Relaxed structures: Fm-3m Al(111) on Fd-3m LaNi2(111)

13 cells of Al(111) on 4 of LaNi2(111), with [4-1-3] along [10-1]; the film is strained by +1.5% and +1.5% in the plane and −1.0% along its normal. The learned potential PET-MAD placed the film on the substrate, for up to three pairs of terminations. DFT then relaxed up to 6 Å on each side of the interface, with the rest of the substrate held and the rest of the film rigid, and the same atoms of each slab alone.

The strained slab of Fm-3m Al(111) alone (Al78), relaxed in r2SCAN+rVV10:
78
Lattice="10.2909 0 0 -5.1454 8.9122 0 0 0 25.6" pbc="T T F"
Al 5.743 0.57 7.078
Al 8.513 1.256 7.078
Al 0.993 1.941 7.078
Al 3.764 2.627 7.078
Al 6.534 3.312 7.078
Al -0.986 3.998 7.078
Al 1.785 4.684 7.078
Al 4.555 5.369 7.078
Al -2.965 6.055 7.078
Al -0.194 6.74 7.078
Al 2.576 7.426 7.078
Al 5.347 8.111 7.078
Al -2.173 8.797 7.078
Al 1.392 0.352 9.399
Al 4.163 1.038 9.399
Al 6.933 1.724 9.399
Al -0.587 2.409 9.399
Al 2.184 3.095 9.399
Al 4.954 3.78 9.399
Al -2.566 4.466 9.399
Al 0.205 5.151 9.399
Al 2.975 5.837 9.399
Al 5.746 6.522 9.399
Al -1.774 7.208 9.399
Al 0.996 7.894 9.399
Al 3.767 8.579 9.399
Al 7.324 0.119 11.663
Al -0.196 0.805 11.663
Al 2.575 1.491 11.663
Al 5.345 2.176 11.663
Al 8.116 2.862 11.663
Al 0.596 3.547 11.663
Al 3.366 4.233 11.663
Al 6.137 4.918 11.663
Al -1.383 5.604 11.663
Al 1.387 6.289 11.663
Al 4.158 6.975 11.663
Al -3.362 7.66 11.663
Al -0.592 8.346 11.663
Al 5.741 0.577 13.937
Al 8.512 1.262 13.937
Al 0.991 1.948 13.937
Al 3.762 2.633 13.937
Al 6.533 3.319 13.937
Al -0.988 4.004 13.937
Al 1.783 4.69 13.937
Al 4.554 5.375 13.937
Al -2.967 6.061 13.937
Al -0.196 6.747 13.937
Al 2.575 7.432 13.937
Al 5.345 8.118 13.937
Al -2.175 8.803 13.937
Al 1.392 0.349 16.208
Al 4.163 1.034 16.208
Al 6.933 1.72 16.208
Al -0.587 2.405 16.208
Al 2.184 3.091 16.208
Al 4.954 3.776 16.208
Al -2.566 4.462 16.208
Al 0.205 5.147 16.208
Al 2.975 5.833 16.208
Al 5.746 6.519 16.208
Al -1.774 7.204 16.208
Al 0.996 7.89 16.208
Al 3.767 8.575 16.208
Al 7.333 0.115 18.506
Al -0.187 0.801 18.506
Al 2.584 1.486 18.506
Al 5.354 2.172 18.506
Al 8.125 2.857 18.506
Al 0.605 3.543 18.506
Al 3.375 4.228 18.506
Al 6.146 4.914 18.506
Al -1.374 5.599 18.506
Al 1.396 6.285 18.506
Al 4.167 6.971 18.506
Al -3.353 7.656 18.506
Al -0.583 8.342 18.506
